Relaxed structures from a DFT study of an O vacancy near the interface of monoclinic ZrO2(001) on amorphous SiO2

They can include metastable forms and reference structures, such as a clean host or a free molecule. Learned potentials proposed many of the starting structures, and made any amorphous part.

A periodic cell (O355Si78Zr100, charge +1, net moment 1 μB), relaxed in HSE06:
533
Lattice="11.6852 11.6515 0 -11.4247 11.6515 0 0 0 26.6745" pbc="T T T"
O 0.547 4.128 0.096
O 2.894 8.719 0.125
O -3.533 8.911 0.123
O 8.033 8.907 0.137
O -8.069 11.434 0.113
O 3.49 11.43 0.104
O -0.817 13.502 0.148
O 0.679 15.779 0.093
O 3.024 20.375 0.129
O -0.959 1.851 0.16
O 1.188 6.818 0.242
O 1.319 18.471 0.243
O -5.188 15.848 0.363
O 6.377 15.845 0.358
O 0.599 9.392 0.53
O 2.94 13.96 0.547
O 0.728 21.044 0.536
O -1.821 5.357 0.56
O -8.617 13.964 0.554
O -1.689 17.01 0.561
Zr -5.793 11.496 0.668
Zr 5.755 11.498 0.703
O -3.908 11.936 0.651
O 7.641 11.941 0.67
O -6.084 7.101 0.815
O 5.472 7.13 0.79
Zr 3.559 6.84 1.004
Zr -1.466 9.085 1.001
Zr 3.681 18.493 1.009
Zr -1.332 20.736 1.009
Zr 0.805 2.26 1.276
Zr -3.711 4.525 1.288
Zr 0.941 13.911 1.269
Zr -3.583 16.172 1.285
Zr -2.225 12.449 1.433
Zr 9.327 12.44 1.45
Zr -6.642 14.877 1.429
Zr 4.914 14.885 1.422
Zr 0.144 5.646 1.619
Zr -9.119 10.197 1.585
Zr 2.433 10.194 1.574
Zr 0.274 17.293 1.615
Zr -4.684 8.065 1.69
Zr 6.879 8.054 1.696
O 3.692 4.95 1.82
O -10.215 11.982 1.827
O 1.347 11.981 1.819
O 3.809 16.596 1.808
O -5.639 9.826 1.913
O -3.035 14.364 1.855
O 8.512 14.358 1.878
O 5.977 9.839 1.969
O -0.814 7.426 2.055
O -0.688 19.073 2.055
O -1.35 10.797 2.438
O 10.194 10.793 2.45
O -5.915 13.137 2.4
O 5.637 13.143 2.406
O -3.755 6.23 2.491
O -3.624 17.878 2.498
O 0.919 3.826 2.588
O -8.248 8.461 2.613
O 3.315 8.461 2.609
O 1.047 15.478 2.583
O -2.854 8.739 2.748
O -0.636 1.765 2.792
O 1.738 6.329 2.846
O 8.703 8.732 2.772
O -7.66 11.06 2.826
O 3.919 11.057 2.789
O -0.498 13.415 2.785
O 1.863 17.983 2.843
O -5.051 15.703 2.88
O 6.498 15.708 2.874
O -1.14 5.172 3.265
O 1.266 9.831 3.302
O -3.229 12.218 3.314
O 8.302 12.196 3.349
O -7.864 14.535 3.267
O 3.683 14.538 3.257
O -1.009 16.818 3.264
O 1.383 21.483 3.304
O 5.91 7.634 3.505
O -5.623 7.658 3.524
Zr 2.662 4.665 3.747
Zr -1.973 7.041 3.749
Zr -11.203 11.666 3.705
Zr 0.35 11.662 3.695
Zr -4.216 13.966 3.734
Zr 7.354 13.985 3.727
Zr 2.785 16.32 3.742
Zr -1.835 18.682 3.749
Zr -6.669 9.444 3.784
Zr 4.885 9.429 3.78
Zr 4.115 12.73 4.031
Zr -2.812 10.4 4.122
Zr 8.739 10.378 4.147
Zr -7.418 12.728 4.057
Zr -0.6 3.4 4.196
Zr -5.186 5.761 4.2
Zr 1.793 8.015 4.159
Zr -0.467 15.042 4.192
Zr -5.047 17.403 4.204
Zr 1.922 19.672 4.161
O 2.09 12.45 4.446
O 4.385 5.419 4.545
O -4.83 10.112 4.502
O -9.468 12.45 4.456
O 4.5 17.079 4.53
O -2.614 3.066 4.554
O -0.219 7.615 4.613
O 6.72 10.01 4.624
O -2.48 14.696 4.556
O -0.1 19.274 4.614
O 1.309 3.682 5.147
O -0.93 10.652 5.077
O 10.603 10.658 5.086
O -5.527 12.992 5.071
O 6.034 12.958 5.073
O 1.444 15.327 5.144
O -3.287 5.988 5.151
O -7.891 8.334 5.199
O 3.671 8.331 5.197
O -3.141 17.619 5.157
O -0.298 1.48 5.39
O -2.502 8.445 5.415
O -7.116 10.811 5.392
O 4.409 10.832 5.358
O -0.156 13.126 5.387
O 6.803 15.443 5.429
O -4.742 15.457 5.442
O -2.387 20.09 5.443
O 2.115 6.126 5.458
O 2.229 17.78 5.455
O -7.803 13.736 5.94
O 3.765 13.736 5.928
O -0.975 4.437 6
O 1.387 9.062 5.954
O -3.2 11.409 5.957
O 8.331 11.369 6.008
O -0.84 16.078 5.997
O 1.504 20.715 5.952
O -5.552 6.662 6.089
O 6.023 6.732 6.085
Zr 1.613 1.752 6.335
Zr -5.208 11.049 6.341
Zr 6.3 11.201 6.27
Zr 1.751 13.403 6.334
Zr -3.004 4.099 6.394
Zr 3.974 6.405 6.428
Zr -0.605 8.682 6.392
Zr -2.862 15.701 6.392
Zr 4.091 18.075 6.425
Zr -0.469 20.336 6.399
Zr -1.435 12.062 6.743
Zr 0.783 5.108 6.827
Zr -3.792 7.411 6.826
Zr -8.417 9.743 6.785
Zr 3.139 9.726 6.77
Zr 10.114 12.081 6.755
Zr -6.064 14.423 6.753
Zr 5.473 14.472 6.764
Zr 0.913 16.757 6.826
Zr -3.6 18.971 6.827
O -9.385 11.545 7.087
O 2.223 11.546 7.093
O 4.441 4.589 7.201
O -4.763 9.203 7.151
O -2.352 13.899 7.193
O 9.177 13.915 7.175
O 4.546 16.247 7.206
O -0.124 6.918 7.287
O -0.012 18.564 7.289
O -0.576 10.369 7.675
O -5.177 12.719 7.696
O 6.37 12.772 7.697
O -0.476 22.02 7.682
O 1.659 3.397 7.758
O -2.916 5.723 7.81
O -7.529 8.039 7.808
O 4.045 8.034 7.81
O 1.787 15.047 7.754
O -2.783 17.336 7.811
O 5.035 10.528 7.899
O 0.115 1.294 7.999
O -6.712 10.601 7.979
O 0.269 12.935 7.995
O -4.32 15.29 8.048
O 7.228 15.325 8.041
O 2.492 5.96 8.086
O -2.103 8.257 8.081
O 2.608 17.617 8.086
O -1.997 19.898 8.081
O 2.048 9.379 8.541
O 2.146 21.033 8.543
O -2.533 11.728 8.553
O 9.037 11.762 8.572
O -7.12 14.107 8.577
O 4.423 14.109 8.583
O -0.315 4.751 8.666
O -4.841 7.096 8.727
O 6.747 7.111 8.701
O -0.185 16.397 8.669
Zr -10.447 11.212 8.933
Zr 1.117 11.205 8.927
Zr 3.355 4.244 9.027
Zr 5.689 8.826 9.05
Zr -5.83 8.887 8.994
Zr -3.437 13.534 8.959
Zr 8.12 13.562 8.953
Zr 3.475 15.907 9.037
Zr -1.239 6.57 9.125
Zr -1.094 18.22 9.14
Zr -6.686 12.262 9.325
Zr 4.883 12.261 9.316
Zr 0.163 2.929 9.422
Zr -2.097 9.92 9.395
Zr 9.455 9.929 9.378
Zr 0.291 14.574 9.42
Zr -4.397 5.266 9.483
Zr 2.501 7.615 9.499
Zr -4.264 16.893 9.488
Zr 2.647 19.282 9.494
O 7.437 9.646 9.676
O -8.693 11.904 9.711
O 2.89 11.879 9.701
O -4.089 9.603 9.782
O -1.834 2.46 9.929
O -1.701 14.086 9.938
O -6.272 16.58 9.918
O 5.275 16.582 9.922
O 0.543 7.162 9.969
O 0.671 18.815 9.972
O -0.214 10.227 10.232
O -0.092 21.881 10.235
O -4.792 12.508 10.296
O 6.763 12.507 10.285
O 2.027 3.21 10.354
O -2.538 5.424 10.447
O -7.111 7.81 10.432
O 4.447 7.795 10.44
O 2.156 14.859 10.351
O -2.405 17.074 10.447
O 0.477 0.994 10.606
O -6.355 10.305 10.566
O 5.174 10.305 10.557
O 0.629 12.636 10.598
O -4.013 14.967 10.584
O 7.536 14.967 10.578
O 2.876 5.632 10.686
O 2.995 17.289 10.683
O -1.764 7.963 10.789
O -1.641 19.62 10.785
O -7.072 13.288 11.108
O 4.492 13.278 11.09
O 2.255 20.57 11.149
O 2.128 8.913 11.151
O -2.512 11.044 11.182
O 9.03 11.019 11.175
O -0.219 3.909 11.302
O -0.089 15.554 11.3
Zr -2.266 3.66 11.647
O -4.804 6.185 11.588
Zr 7.111 10.553 11.631
Zr -9.088 12.862 11.586
Zr 2.48 12.862 11.576
O -4.672 17.82 11.572
Zr 4.75 5.944 11.699
Zr -4.427 10.539 11.664
Zr -2.135 15.299 11.653
Zr 4.879 17.62 11.686
Zr 0.113 8.313 11.771
Zr -5.249 13.865 11.837
Zr 6.308 13.878 11.831
Zr 0.247 19.971 11.768
Zr -7.677 9.542 11.941
Zr -0.715 11.629 11.882
Zr 10.829 11.625 11.883
Zr 3.869 9.543 11.954
Zr 1.567 4.624 12.085
Zr 1.697 16.278 12.083
O 7.548 8.815 12.341
O -3.952 8.835 12.433
O -8.502 11.23 12.376
O 3.052 11.233 12.381
Zr -2.95 18.748 12.446
Zr -3.08 7.097 12.471
O 5.165 15.521 12.546
O 1.475 6.926 12.612
O -6.389 15.521 12.552
O 1.604 18.584 12.613
O -0.474 9.913 12.733
O -0.354 21.564 12.736
O 2.57 2.908 12.907
O -4.173 12.337 12.93
O 7.378 12.339 12.915
O -1.732 13.302 12.88
O 9.819 13.295 12.872
O 2.702 14.559 12.898
O -7.54 7.776 13.044
O 4.015 7.769 13.045
O -6.053 10.607 13.134
O 5.504 10.611 13.125
O -3.752 14.738 13.092
O 7.803 14.74 13.088
O -2.002 16.631 13.147
O -2.124 4.975 13.152
O -0.986 7.112 13.248
O -10.741 12.265 13.209
O 0.818 12.267 13.212
O -0.861 18.764 13.235
O 3.304 5.444 13.325
O 3.435 17.1 13.319
Si 2.729 6.936 13.63
O -6.628 13.249 13.648
O 4.924 13.25 13.639
Si -7.396 14.756 13.599
Si 4.16 14.76 13.594
Si 2.859 18.592 13.629
O 0.471 4.824 13.686
Si -3.133 13.366 13.706
Si 8.419 13.365 13.698
O 0.595 16.477 13.679
Si -0.884 5.62 13.994
Si -0.759 17.276 13.986
O 1.592 9.874 14.304
Si -6.371 11.703 14.283
Si 5.184 11.706 14.274
O 1.718 21.529 14.304
O -3.397 7.006 14.448
O -3.274 18.691 14.425
Si -10.732 11.341 14.525
Si 0.826 11.339 14.525
O 2.303 7.46 15.103
O -7.62 11.143 15.097
O -0.677 11.068 15.116
O 3.937 11.146 15.09
O 10.875 11.074 15.117
O -7.478 15.205 15.102
O 4.071 15.202 15.098
O 2.432 19.115 15.102
O -3.22 13.341 15.328
O 8.332 13.341 15.32
O -5.281 11.906 15.441
O 6.274 11.908 15.433
O -1.046 5.407 15.591
Si 1.635 8.859 15.585
O -0.919 17.064 15.584
Si 1.758 20.511 15.582
O -2.473 9.152 15.661
O 9.071 9.168 15.661
O -9.913 12.011 15.771
O 1.643 12.006 15.773
Si -3.223 7.714 15.876
Si -3.099 19.378 15.864
O 0.223 20.377 16.047
O 0.103 8.727 16.059
Si -1.092 9.839 16.103
Si -0.965 21.495 16.101
Si -8.631 11.189 16.339
Si 2.931 11.19 16.336
Si -4.527 13.038 16.296
Si 7.026 13.04 16.29
O -4.672 7.919 16.534
O 6.877 7.919 16.526
O -5.422 14.387 16.518
O 6.13 14.389 16.512
Si -6.816 15.236 16.562
Si 4.736 15.239 16.558
O -9.051 9.653 16.7
O 2.518 9.652 16.698
O 4.759 5.153 16.898
O 4.883 16.808 16.891
O -2.285 18.57 17.035
Si -1.185 5.866 17.134
O -2.411 6.911 17.052
Si -1.06 17.524 17.127
O -7.919 14.589 17.536
O 3.636 14.592 17.535
O 0.186 6.574 17.615
O -1.216 10.418 17.587
O 10.345 10.415 17.588
O -8.003 11.943 17.604
O 3.56 11.947 17.599
O 0.311 18.232 17.612
O -6.906 7.732 17.713
O 4.648 7.73 17.713
O -4.206 12.403 17.745
O 7.348 12.405 17.738
Si -5.408 8.361 17.885
Si 6.146 8.361 17.88
Si 4.228 6.189 18.031
O -5.193 9.952 17.992
O 6.362 9.953 17.984
Si 4.355 17.842 18.027
O -1.425 4.699 18.274
O 2.647 6.083 18.26
O -1.302 16.36 18.27
O 2.773 17.742 18.257
Si -8.347 13.312 18.408
Si 3.211 13.313 18.406
O 1.507 1.662 18.746
O 1.64 13.309 18.745
Si -4.476 11.167 18.787
Si 7.078 11.168 18.78
Si 1.197 6.433 18.861
Si 1.323 18.088 18.858
Si -1.418 10.706 19.149
Si 10.137 10.708 19.149
O -4.86 7.736 19.289
O 6.696 7.739 19.285
O 5.006 5.717 19.362
O -3.021 10.802 19.422
O 8.533 10.804 19.416
O 5.134 17.365 19.356
O -0.631 12.064 19.516
O 10.922 12.066 19.515
O 1.266 7.803 19.693
O -7.429 13.364 19.716
O 4.13 13.368 19.714
Si -0.625 16.061 19.747
O 1.389 19.454 19.698
Si -0.75 4.407 19.753
O 0.628 5.26 19.818
O 0.755 16.911 19.811
Si 0.388 1.472 19.906
O 6.013 11.508 19.945
Si 0.519 13.124 19.903
O -0.387 2.871 20.046
O -0.734 9.52 20.02
O -5.541 11.508 19.952
O -0.259 14.523 20.033
O -0.607 21.175 20.025
Si -5.377 6.472 20.151
Si 6.181 6.478 20.153
O -4.142 5.479 20.397
O -4.008 17.139 20.399
O -9.732 10.201 20.522
O 1.822 10.204 20.517
Si 0.708 9.017 20.572
Si 0.834 20.669 20.576
Si -6.589 12.449 20.737
Si 4.968 12.449 20.734
O -1.724 4.84 20.975
O -1.594 16.491 20.974
O -10.241 12.638 21.255
O 1.314 12.64 21.254
Si -3.185 5.014 21.61
O -6.041 6.867 21.586
O 5.516 6.874 21.587
Si -9.342 11.324 21.638
Si 2.214 11.325 21.634
O -7.738 11.643 21.59
O 3.818 11.643 21.585
O -5.619 13.418 21.577
O 5.939 13.41 21.581
Si -3.054 16.67 21.613
O 0.548 8.582 22.13
O -6.16 15.911 22.102
O 5.396 15.903 22.101
O 0.67 20.237 22.135
O -3.653 15.256 22.204
O 7.904 15.251 22.202
Si -5.162 14.684 22.443
Si 6.396 14.679 22.444
Si 5.091 5.763 22.684
Si 5.221 17.407 22.683
O -3.196 6.191 22.751
O -3.066 17.848 22.755
O -9.811 10.699 23.084
O 1.75 10.696 23.079
O 3.599 5.881 23.235
O 3.731 17.524 23.237
Si 0.776 9.43 23.486
Si 0.899 21.086 23.491
O -5.481 5.912 23.958
O -5.349 14.146 23.971
O 6.212 14.149 23.974
O -5.353 17.57 23.96
Si -4.067 6.653 24.054
O -0.644 9.925 24.056
Si -3.937 18.308 24.059
O -0.523 21.581 24.061
O -4.311 8.227 24.313
O 7.243 8.23 24.327
O -1.191 12.364 24.441
O -0.22 3.01 24.528
O 1.739 4.692 24.46
O 10.355 12.366 24.452
O -0.083 14.662 24.52
O 1.874 16.345 24.464
O -3.155 10.486 24.568
O 8.39 10.49 24.587
Si 3.247 5.197 24.666
O 1.361 8.496 24.673
O -7.874 13.117 24.685
O 3.691 13.117 24.68
Si 3.382 16.849 24.672
O 1.486 20.154 24.678
O -0.725 5.54 24.856
Si -1.635 10.866 24.891
Si 9.913 10.868 24.902
O -0.595 17.192 24.855
Si -6.589 14.107 24.983
Si 4.973 14.107 24.988
O -7.24 15.575 25.041
O 4.319 15.574 25.055
Si 0.352 4.388 25.16
Si 0.485 16.04 25.157
Si -0.361 1.633 25.314
Si -4.165 9.478 25.349
Si -0.221 13.283 25.302
O -3.301 6.078 25.366
Si 7.387 9.477 25.371
O -3.17 17.73 25.369
O 3.459 6.228 25.838
O -5.497 10.276 25.775
O 6.056 10.264 25.817
O -10.28 12.75 25.771
O 1.283 12.745 25.757
O 3.592 17.888 25.837
Si -1.767 6.257 25.858
Si -1.635 17.91 25.859
O -1.323 7.768 26.105
Si -8.642 12.768 26.072
Si 2.919 12.764 26.064
O -1.189 19.42 26.107
Si 1.396 8.297 26.272
Si 1.526 19.953 26.276
O -6.16 13.511 26.448
O -1.501 10.851 26.512
O 10.051 10.854 26.523
O 5.399 13.508 26.453
